Relaxed surfaces of Rh4As2SbGe (Pm)

Miller indices refer to the conventional cell with roughly a = 5.7 Å, b = 3.6 Å, c = 6.2 Å, beta = 90.4°. A slab's termination, or an adsorbate's site, needn't be the most stable one. Unless it was free, the lattice is the bulk crystal's, which may come from another functional.

A (011) slab (8 As, 4 Ge, 16 Rh and 4 Sb atoms), relaxed in r2SCAN+rVV10 with the first 12 atoms held:
32
Lattice="5.665 0 0 -0.0053 7.1905 0 0 0 25.9579" pbc="T T F"
Rh 0.02 0.08 11.23
Rh 2.933 3.671 11.227
Rh 2.909 0.587 11.531
Rh -0.001 4.342 11.625
Sb 1.123 2.178 12.475
Ge 1.743 5.775 12.476
As 4.584 0.279 13.482
As 3.928 3.924 13.511
Rh 2.933 1.798 14.383
Rh 0.014 5.397 14.385
Rh 2.904 5.905 14.687
Rh -0.001 2.469 14.781
As 3.919 0.357 7.324
As 4.602 3.926 7.304
Rh 0 1.797 8.311
Rh 2.927 5.464 8.28
Rh 2.986 2.408 8.472
Rh 5.591 6.117 8.465
Ge 1.79 0.338 9.196
Sb 1.081 3.961 9.234
As 4.518 2.103 10.365
As 3.985 5.761 10.386
Sb 1.15 0.306 15.592
Ge 1.687 3.951 15.594
As 3.909 2.149 16.769
As 4.605 5.733 16.834
Rh 0.061 3.625 17.473
Rh 2.801 0.034 17.571
Rh 2.852 4.239 17.644
Rh 5.625 0.681 17.746
Ge 1.762 2.158 18.512
Sb 1.062 5.713 18.932

A (10-1) slab (6 As, 3 Ge, 12 Rh and 3 Sb atoms), relaxed in r2SCAN+rVV10 with the first 10 atoms held:
24
Lattice="3.6699 0 0 0 8.3826 0 0 0 26.0058" pbc="T T F"
As 0 3.441 10.478
Sb 1.835 1.128 11.349
As 1.835 6.119 12.047
Rh 1.835 3.673 12.182
Rh 0 7.811 12.247
Rh 0 5.392 13.735
Rh 1.835 1.286 13.915
Ge 0 2.984 13.896
As 0 7.999 14.657
Sb 1.835 5.686 15.528
Sb 1.835 5.002 7.134
As 1.835 1.538 7.827
Rh 0 3.217 8.117
Rh 1.835 7.489 8.147
Rh 0 0.887 9.609
Ge 0 6.818 9.6
Rh 1.835 5.092 9.764
As 1.835 2.258 16.329
Rh 0 4.003 16.323
Rh 1.835 8.192 16.359
Rh 0 1.629 17.797
Rh 1.835 5.747 18.053
Ge 0 7.568 18.071
As 0 4.055 18.729

A (101) slab (6 As, 3 Ge, 12 Rh and 3 Sb atoms), relaxed in r2SCAN+rVV10 with the first 10 atoms held:
24
Lattice="3.6699 0 0 0 8.3897 0 0 0 25.9744" pbc="T T F"
Ge 0 0.79 10.454
As 1.835 3.05 11.345
Rh 1.835 0.66 12.147
Sb 1.835 6.48 12.081
Rh 0 4.668 12.217
Rh 1.835 2.971 13.794
As 0 1.254 13.876
Rh 0 7.226 13.852
Ge 0 4.618 14.629
As 1.835 6.879 15.521
As 1.835 7.653 7.29
Sb 1.835 2.715 7.65
Rh 0 0.844 8.073
Rh 1.835 5.286 8.128
As 0 5.764 9.602
Rh 0 3.315 9.7
Rh 1.835 7.562 9.7
Rh 0 0.127 16.3
Sb 1.835 1.96 16.32
Rh 1.835 4.532 16.278
Rh 0 2.622 17.946
Rh 1.835 6.805 17.909
As 0 5.061 18.144
Ge 0 0.191 18.697

A (001) slab (8 As, 4 Ge, 16 Rh and 4 Sb atoms), relaxed in RPBE with the first 22 atoms held:
32
Lattice="5.7671 0 0 0 7.4538 0 0 0 25.7873" pbc="T T F"
Sb 1.14 1.86 5.67
Sb 1.694 5.586 5.764
Rh 2.945 0.283 6.954
Rh 2.946 3.438 6.953
Rh 0.11 4.007 7.243
Rh 0.109 7.168 7.238
As 4.679 1.86 7.562
As 3.997 5.587 7.876
Ge 1.775 0 9.075
Ge 1.775 3.727 9.075
Rh 0.013 1.863 9.735
Rh 0.013 5.59 9.735
Rh 2.959 1.863 10.335
Rh 2.959 5.59 10.335
As 4.657 0 11.068
As 4.657 3.727 11.068
Sb 1.144 1.863 12.219
Sb 1.144 5.59 12.219
Rh 2.998 0 12.873
Rh 2.998 3.727 12.873
Rh 0.003 0 13.676
Rh 0.003 3.727 13.676
As 3.987 1.874 14.265
As 3.992 5.58 14.269
Ge 1.746 0.004 15.543
Ge 1.156 3.731 15.855
Rh 5.621 1.602 16.103
Rh 5.624 5.86 16.11
Rh 2.901 2.117 16.418
Rh 2.904 5.343 16.419
As 4.079 0.004 17.313
As 4.659 3.729 17.387

A (001) slab with H added as an adsorbate (8 As, 4 Ge, 1 H, 16 Rh and 4 Sb atoms), relaxed in RPBE with the first 22 atoms held:
33
Lattice="5.7671 0 0 0 7.4538 0 0 0 25.7873" pbc="T T F"
Sb 1.14 1.86 5.67
Sb 1.694 5.586 5.764
Rh 2.945 0.283 6.954
Rh 2.946 3.438 6.953
Rh 0.11 4.007 7.243
Rh 0.109 7.168 7.238
As 4.679 1.86 7.562
As 3.997 5.587 7.876
Ge 1.775 0 9.075
Ge 1.775 3.727 9.075
Rh 0.013 1.863 9.735
Rh 0.013 5.59 9.735
Rh 2.959 1.863 10.335
Rh 2.959 5.59 10.335
As 4.657 0 11.068
As 4.657 3.727 11.068
Sb 1.144 1.863 12.219
Sb 1.144 5.59 12.219
Rh 2.998 0 12.873
Rh 2.998 3.727 12.873
Rh 0.003 0 13.676
Rh 0.003 3.727 13.676
As 4.021 1.873 14.257
As 3.974 5.58 14.289
Ge 1.794 0.021 15.48
Ge 1.292 3.691 15.709
Rh 5.661 1.621 16.102
Rh 5.728 5.802 16.131
Rh 2.954 2.096 16.429
Rh 2.939 5.34 16.538
As 4.177 0 17.338
H 1.256 5.737 17.304
As 4.701 3.679 17.391

A (001) slab with H added as an adsorbate (8 As, 4 Ge, 1 H, 16 Rh and 4 Sb atoms), relaxed in RPBE with the first 22 atoms held:
33
Lattice="5.7671 0 0 0 7.4538 0 0 0 25.7873" pbc="T T F"
Sb 1.14 1.86 5.67
Sb 1.694 5.586 5.764
Rh 2.945 0.283 6.954
Rh 2.946 3.438 6.953
Rh 0.11 4.007 7.243
Rh 0.109 7.168 7.238
As 4.679 1.86 7.562
As 3.997 5.587 7.876
Ge 1.775 0 9.075
Ge 1.775 3.727 9.075
Rh 0.013 1.863 9.735
Rh 0.013 5.59 9.735
Rh 2.959 1.863 10.335
Rh 2.959 5.59 10.335
As 4.657 0 11.068
As 4.657 3.727 11.068
Sb 1.144 1.863 12.219
Sb 1.144 5.59 12.219
Rh 2.998 0 12.873
Rh 2.998 3.727 12.873
Rh 0.003 0 13.676
Rh 0.003 3.727 13.676
As 4.008 1.868 14.261
As 4.01 5.586 14.265
Ge 1.78 0 15.517
Ge 1.221 3.726 15.791
Rh 5.661 1.586 16.118
Rh 5.664 5.865 16.124
Rh 2.917 2.084 16.431
Rh 2.916 5.371 16.429
As 4.153 0.001 17.333
As 4.692 3.725 17.271
H 4.875 3.721 18.796

A (001) slab with H added as an adsorbate (8 As, 4 Ge, 1 H, 16 Rh and 4 Sb atoms), relaxed in RPBE with the first 22 atoms held:
33
Lattice="5.7671 0 0 0 7.4538 0 0 0 25.7873" pbc="T T F"
As 4.673 3.729 5.893
As 4.087 0.003 5.963
Rh 2.91 2.118 6.857
Rh 2.912 5.34 6.859
Rh 5.632 1.598 7.171
Rh 5.634 5.861 7.167
Ge 1.17 3.73 7.442
Ge 1.754 0.002 7.741
As 4.002 1.863 9.004
As 4.002 5.59 9.004
Rh 0.003 0 9.611
Rh 0.003 3.727 9.611
Rh 2.998 0 10.414
Rh 2.998 3.727 10.414
Sb 1.144 1.863 11.068
Sb 1.144 5.59 11.068
As 4.657 0 12.219
As 4.657 3.727 12.219
Rh 2.959 1.863 12.953
Rh 2.959 5.59 12.953
Rh 0.013 1.863 13.553
Rh 0.013 5.59 13.553
Ge 1.774 0.011 14.208
Ge 1.72 3.718 14.172
As 3.93 5.537 15.383
As 4.543 1.83 15.607
Rh 0.049 3.942 16.013
Rh 5.731 7.15 16.139
Rh 2.878 3.398 16.301
Rh 2.858 0.243 16.388
Sb 1.643 5.515 17.514
Sb 1.066 1.886 17.614
H 5.169 7.082 17.629
